Relaxed structures from a DFT study of the reaction Sn (second layer) + Si (top layer) → Sn (top layer) + Si (second layer) (direct exchange between the top two layers; the two bonded atoms swap places directly, with no adatom or vacancy to help) on Cl-covered Si(001)-2×1, strained by −3.0% in its plane

They can include metastable forms and reference structures, such as a clean host or a free molecule. Learned potentials proposed many of the starting structures, and made any amorphous part.

A slab (Cl16H32Si111Sn), relaxed in r2SCAN+rVV10 with the first 64 atoms held:
160
Lattice="14.9135 0 0 0 14.9135 0 0 0 25" pbc="T T F"
H 1.864 0.753 6
H 5.593 0.753 6
H 9.321 0.753 6
H 13.049 0.753 6
H 1.864 2.975 6
H 5.593 2.975 6
H 9.321 2.975 6
H 13.049 2.975 6
H 1.864 4.482 6
H 5.593 4.482 6
H 9.321 4.482 6
H 13.049 4.482 6
H 1.864 6.704 6
H 5.593 6.704 6
H 9.321 6.704 6
H 13.049 6.704 6
H 1.864 8.21 6
H 5.593 8.21 6
H 9.321 8.21 6
H 13.049 8.21 6
H 1.864 10.432 6
H 5.593 10.432 6
H 9.321 10.432 6
H 13.049 10.432 6
H 1.864 11.938 6
H 5.593 11.938 6
H 9.321 11.938 6
H 13.049 11.938 6
H 1.864 14.16 6
H 5.593 14.16 6
H 9.321 14.16 6
H 13.049 14.16 6
Si 1.864 1.864 6.993
Si 5.593 1.864 6.993
Si 9.321 1.864 6.993
Si 13.049 1.864 6.993
Si 1.864 5.593 6.993
Si 5.593 5.593 6.993
Si 9.321 5.593 6.993
Si 13.049 5.593 6.993
Si 1.864 9.321 6.993
Si 5.593 9.321 6.993
Si 9.321 9.321 6.993
Si 13.049 9.321 6.993
Si 1.864 13.049 6.993
Si 5.593 13.049 6.993
Si 9.321 13.049 6.993
Si 13.049 13.049 6.993
Si 0 1.864 8.38
Si 3.728 1.864 8.38
Si 7.457 1.864 8.38
Si 11.185 1.864 8.38
Si 0 5.593 8.38
Si 3.728 5.593 8.38
Si 7.457 5.593 8.38
Si 11.185 5.593 8.38
Si 0 9.321 8.38
Si 3.728 9.321 8.38
Si 7.457 9.321 8.38
Si 11.185 9.321 8.38
Si 0 13.049 8.38
Si 3.728 13.049 8.38
Si 7.457 13.049 8.38
Si 11.185 13.049 8.38
Si 3.754 0 9.766
Si 7.429 0 9.767
Si 11.216 0 9.765
Si 14.887 0 9.767
Si 3.751 3.726 9.763
Si 7.438 3.729 9.77
Si 11.212 3.729 9.77
Si 14.887 3.727 9.765
Si 3.756 7.457 9.77
Si 7.43 7.457 9.769
Si 11.207 7.457 9.775
Si 14.882 7.457 9.768
Si 3.751 11.187 9.763
Si 7.438 11.185 9.77
Si 11.212 11.184 9.77
Si 14.887 11.187 9.765
Si 1.865 0 11.092
Si 9.325 0 11.087
Si 1.862 3.727 11.09
Si 9.326 3.739 11.107
Si 1.861 7.457 11.09
Si 9.314 7.456 11.106
Si 1.862 11.187 11.09
Si 9.327 11.174 11.106
Si 5.59 0 11.216
Si 13.051 0 11.218
Si 5.59 3.717 11.203
Si 13.054 3.726 11.216
Si 5.596 7.457 11.221
Si 13.047 7.457 11.224
Si 5.59 11.197 11.203
Si 13.054 11.187 11.216
Si 1.855 5.592 12.449
Si 1.855 9.322 12.449
Si 1.865 1.864 12.452
Si 9.325 1.862 12.45
Si 9.314 5.603 12.483
Si 9.315 9.31 12.482
Si 1.865 13.049 12.452
Si 9.325 13.051 12.45
Si 5.589 1.861 12.634
Si 13.052 1.864 12.636
Si 5.58 5.574 12.616
Si 13.055 5.586 12.637
Si 5.58 9.339 12.616
Si 13.056 9.327 12.637
Si 13.052 13.05 12.636
Si 5.589 13.052 12.634
Si 7.526 1.836 13.931
Si 0.071 1.864 13.94
Si 3.658 1.865 13.941
Si 11.119 1.862 13.939
Si 7.489 5.499 13.933
Si 3.657 5.581 13.922
Si 3.657 9.333 13.922
Si 7.49 9.414 13.932
Si 0.071 13.05 13.939
Si 3.658 13.049 13.941
Si 7.526 13.077 13.93
Si 11.119 13.051 13.939
Si 0.071 5.597 13.952
Si 11.131 5.589 13.951
Si 0.071 9.316 13.951
Si 11.132 9.326 13.951
Si 0.667 0 15.194
Si 3.063 0 15.194
Si 8.129 0 15.195
Si 10.523 0 15.195
Si 0.665 3.727 15.196
Si 3.061 3.729 15.195
Si 8.121 3.674 15.19
Si 10.517 3.722 15.197
Si 0.708 7.457 15.203
Si 3.101 7.457 15.164
Si 0.664 11.186 15.195
Si 3.061 11.185 15.195
Si 8.121 11.239 15.19
Si 10.517 11.192 15.197
Si 10.716 7.457 15.265
Sn 8.115 7.457 15.433
Cl 3.771 0.001 17.122
Cl 7.413 -0.001 17.12
Cl 11.234 0.001 17.122
Cl 14.873 -0.001 17.123
Cl 3.773 3.737 17.121
Cl 7.41 3.717 17.116
Cl 11.206 3.728 17.132
Cl 14.859 3.724 17.121
Cl 3.875 7.458 17.065
Cl 11.614 7.457 17.107
Cl 3.77 11.177 17.122
Cl 7.407 11.193 17.114
Cl 11.204 11.186 17.133
Cl 14.858 11.188 17.12
Cl 0.137 7.457 17.176
Cl 7.421 7.455 17.662

A slab (Cl16H32Si111Sn), relaxed in r2SCAN+rVV10 with the first 64 atoms held:
160
Lattice="14.9135 0 0 0 14.9135 0 0 0 25" pbc="T T F"
H 1.864 0.753 6
H 5.593 0.753 6
H 9.321 0.753 6
H 13.049 0.753 6
H 1.864 2.975 6
H 5.593 2.975 6
H 9.321 2.975 6
H 13.049 2.975 6
H 1.864 4.482 6
H 5.593 4.482 6
H 9.321 4.482 6
H 13.049 4.482 6
H 1.864 6.704 6
H 5.593 6.704 6
H 9.321 6.704 6
H 13.049 6.704 6
H 1.864 8.21 6
H 5.593 8.21 6
H 9.321 8.21 6
H 13.049 8.21 6
H 1.864 10.432 6
H 5.593 10.432 6
H 9.321 10.432 6
H 13.049 10.432 6
H 1.864 11.938 6
H 5.593 11.938 6
H 9.321 11.938 6
H 13.049 11.938 6
H 1.864 14.16 6
H 5.593 14.16 6
H 9.321 14.16 6
H 13.049 14.16 6
Si 1.864 1.864 6.993
Si 5.593 1.864 6.993
Si 9.321 1.864 6.993
Si 13.049 1.864 6.993
Si 1.864 5.593 6.993
Si 5.593 5.593 6.993
Si 9.321 5.593 6.993
Si 13.049 5.593 6.993
Si 1.864 9.321 6.993
Si 5.593 9.321 6.993
Si 9.321 9.321 6.993
Si 13.049 9.321 6.993
Si 1.864 13.049 6.993
Si 5.593 13.049 6.993
Si 9.321 13.049 6.993
Si 13.049 13.049 6.993
Si 0 1.864 8.38
Si 3.728 1.864 8.38
Si 7.457 1.864 8.38
Si 11.185 1.864 8.38
Si 0 5.593 8.38
Si 3.728 5.593 8.38
Si 7.457 5.593 8.38
Si 11.185 5.593 8.38
Si 0 9.321 8.38
Si 3.728 9.321 8.38
Si 7.457 9.321 8.38
Si 11.185 9.321 8.38
Si 0 13.049 8.38
Si 3.728 13.049 8.38
Si 7.457 13.049 8.38
Si 11.185 13.049 8.38
Si 7.438 0.001 9.77
Si 11.212 0.001 9.77
Si 14.887 -0.001 9.764
Si 3.756 3.728 9.77
Si 7.43 3.729 9.769
Si 11.207 3.728 9.775
Si 14.882 3.729 9.768
Si 3.751 7.459 9.763
Si 7.438 7.456 9.77
Si 11.212 7.456 9.77
Si 14.887 7.458 9.764
Si 3.754 11.185 9.766
Si 7.429 11.185 9.767
Si 11.216 11.185 9.765
Si 14.887 11.185 9.767
Si 3.751 14.911 9.763
Si 1.862 -0.001 11.09
Si 9.327 0.012 11.106
Si 1.861 3.728 11.09
Si 9.313 3.729 11.106
Si 9.326 7.446 11.107
Si 1.862 7.458 11.09
Si 1.865 11.185 11.092
Si 9.325 11.185 11.087
Si 5.596 3.728 11.221
Si 13.047 3.728 11.224
Si 5.59 7.468 11.203
Si 13.054 7.459 11.216
Si 5.59 11.185 11.216
Si 13.051 11.185 11.218
Si 5.591 14.902 11.203
Si 13.054 14.911 11.216
Si 1.855 1.863 12.449
Si 1.855 5.594 12.449
Si 9.325 13.047 12.45
Si 9.315 1.875 12.482
Si 9.314 5.582 12.483
Si 1.865 9.321 12.452
Si 9.325 9.323 12.45
Si 1.865 13.049 12.452
Si 5.58 1.846 12.616
Si 13.056 1.858 12.637
Si 5.58 5.611 12.616
Si 13.056 5.599 12.637
Si 5.589 9.324 12.635
Si 13.052 9.322 12.636
Si 5.589 13.046 12.634
Si 13.052 13.049 12.636
Si 7.49 1.771 13.932
Si 3.657 1.853 13.922
Si 3.656 5.605 13.922
Si 7.489 5.685 13.933
Si 0.071 9.321 13.94
Si 3.658 9.321 13.941
Si 7.526 9.349 13.931
Si 11.119 9.323 13.939
Si 0.071 13.049 13.939
Si 3.658 13.05 13.941
Si 7.526 13.021 13.93
Si 11.119 13.048 13.939
Si 0.071 1.869 13.952
Si 11.132 1.86 13.951
Si 0.071 5.588 13.952
Si 11.131 5.597 13.951
Si 3.061 0.001 15.195
Si 0.707 3.728 15.204
Si 3.1 3.729 15.164
Si 0.665 7.458 15.196
Si 3.061 7.457 15.195
Si 8.121 7.511 15.19
Si 10.517 7.464 15.197
Si 0.667 11.185 15.194
Si 3.063 11.185 15.194
Si 8.129 11.185 15.195
Si 10.523 11.186 15.195
Si 0.664 14.912 15.195
Si 8.121 14.859 15.19
Si 10.517 14.907 15.197
Si 10.717 3.729 15.265
Sn 8.115 3.728 15.434
Cl 3.77 0.01 17.122
Cl 11.204 0.001 17.133
Cl 3.874 3.729 17.064
Cl 11.616 3.729 17.107
Cl 3.773 7.449 17.121
Cl 7.41 7.466 17.115
Cl 11.206 7.458 17.132
Cl 14.859 7.459 17.121
Cl 3.772 11.186 17.122
Cl 7.412 11.185 17.12
Cl 11.233 11.186 17.123
Cl 14.873 11.184 17.123
Cl 7.407 14.904 17.114
Cl 14.857 14.909 17.12
Cl 0.137 3.727 17.176
Cl 7.423 3.728 17.663

A slab (Cl16H32Si111Sn), relaxed in r2SCAN+rVV10 with the first 64 atoms held:
160
Lattice="14.9135 0 0 0 14.9135 0 0 0 25" pbc="T T F"
H 1.864 0.753 6
H 5.593 0.753 6
H 9.321 0.753 6
H 13.049 0.753 6
H 1.864 2.975 6
H 5.593 2.975 6
H 9.321 2.975 6
H 13.049 2.975 6
H 1.864 4.482 6
H 5.593 4.482 6
H 9.321 4.482 6
H 13.049 4.482 6
H 1.864 6.704 6
H 5.593 6.704 6
H 9.321 6.704 6
H 13.049 6.704 6
H 1.864 8.21 6
H 5.593 8.21 6
H 9.321 8.21 6
H 13.049 8.21 6
H 1.864 10.432 6
H 5.593 10.432 6
H 9.321 10.432 6
H 13.049 10.432 6
H 1.864 11.938 6
H 5.593 11.938 6
H 9.321 11.938 6
H 13.049 11.938 6
H 1.864 14.16 6
H 5.593 14.16 6
H 9.321 14.16 6
H 13.049 14.16 6
Si 1.864 1.864 6.993
Si 5.593 1.864 6.993
Si 9.321 1.864 6.993
Si 13.049 1.864 6.993
Si 1.864 5.593 6.993
Si 5.593 5.593 6.993
Si 9.321 5.593 6.993
Si 13.049 5.593 6.993
Si 1.864 9.321 6.993
Si 5.593 9.321 6.993
Si 9.321 9.321 6.993
Si 13.049 9.321 6.993
Si 1.864 13.049 6.993
Si 5.593 13.049 6.993
Si 9.321 13.049 6.993
Si 13.049 13.049 6.993
Si 0 1.864 8.38
Si 3.728 1.864 8.38
Si 7.457 1.864 8.38
Si 11.185 1.864 8.38
Si 0 5.593 8.38
Si 3.728 5.593 8.38
Si 7.457 5.593 8.38
Si 11.185 5.593 8.38
Si 0 9.321 8.38
Si 3.728 9.321 8.38
Si 7.457 9.321 8.38
Si 11.185 9.321 8.38
Si 0 13.049 8.38
Si 3.728 13.049 8.38
Si 7.457 13.049 8.38
Si 11.185 13.049 8.38
Si 3.766 0.003 9.771
Si 7.437 0.001 9.771
Si 11.217 0.002 9.768
Si 14.894 -0.001 9.765
Si 3.742 3.723 9.761
Si 7.432 3.729 9.77
Si 11.208 3.726 9.771
Si 14.873 3.727 9.766
Si 3.742 7.462 9.762
Si 7.432 7.456 9.77
Si 11.21 7.459 9.77
Si 14.874 7.459 9.766
Si 3.766 11.182 9.772
Si 7.438 11.184 9.77
Si 11.217 11.183 9.768
Si 14.894 11.186 9.765
Si 1.871 -0.001 11.091
Si 9.33 0.009 11.097
Si 1.849 3.727 11.087
Si 9.321 3.727 11.102
Si 1.849 7.461 11.086
Si 9.322 7.457 11.1
Si 1.87 11.187 11.092
Si 9.329 11.175 11.098
Si 5.604 0.007 11.227
Si 13.06 -0.001 11.212
Si 5.581 3.705 11.199
Si 13.043 3.734 11.229
Si 5.581 7.478 11.201
Si 13.043 7.45 11.229
Si 5.605 11.179 11.226
Si 13.059 11.187 11.213
Si 1.867 1.864 12.448
Si 1.786 5.594 12.438
Si 9.338 5.593 12.449
Si 9.338 13.049 12.443
Si 9.331 1.869 12.474
Si 1.866 9.322 12.451
Si 9.33 9.314 12.471
Si 1.876 13.05 12.453
Si 13.065 1.859 12.631
Si 5.456 5.591 12.551
Si 13.064 9.326 12.631
Si 5.596 13.049 12.633
Si 13.062 13.05 12.631
Si 5.613 1.869 12.658
Si 13.028 5.592 12.665
Si 5.613 9.316 12.658
Si 0.078 1.864 13.944
Si 3.663 1.862 13.931
Si 11.142 1.855 13.942
Si 3.581 5.593 13.888
Si 0.076 9.32 13.945
Si 3.664 9.324 13.932
Si 11.14 9.331 13.94
Si 0.08 13.05 13.937
Si 3.668 13.049 13.945
Si 7.539 13.049 13.913
Si 11.132 13.049 13.933
Si 7.549 1.835 13.978
Si 0.039 5.593 13.974
Si 11.095 5.593 13.961
Si 7.548 9.349 13.977
Sn 7.409 5.593 14.135
Si 3.069 0.002 15.194
Si 0.677 3.724 15.208
Si 3.072 3.731 15.17
Si 10.585 3.702 15.229
Si 0.678 7.461 15.209
Si 3.073 7.455 15.173
Si 10.583 7.484 15.228
Si 0.673 11.187 15.193
Si 3.069 11.183 15.196
Si 8.139 11.224 15.189
Si 10.534 11.193 15.194
Si 0.673 14.911 15.195
Si 8.139 14.874 15.189
Si 10.535 14.906 15.194
Si 8.207 3.561 15.386
Si 8.205 7.624 15.388
Cl 3.777 0.016 17.123
Cl 11.4 3.726 17.115
Cl 3.873 3.759 17.063
Cl 3.868 7.428 17.069
Cl 11.406 7.461 17.111
Cl 3.778 11.174 17.125
Cl 11.232 11.187 17.127
Cl 14.871 11.191 17.119
Cl 7.418 11.252 17.113
Cl 7.418 14.842 17.112
Cl 11.234 14.912 17.125
Cl 14.876 14.907 17.124
Cl 0.035 3.714 17.16
Cl 0.041 7.472 17.162
Cl 7.614 3.485 17.35
Cl 7.611 7.693 17.352
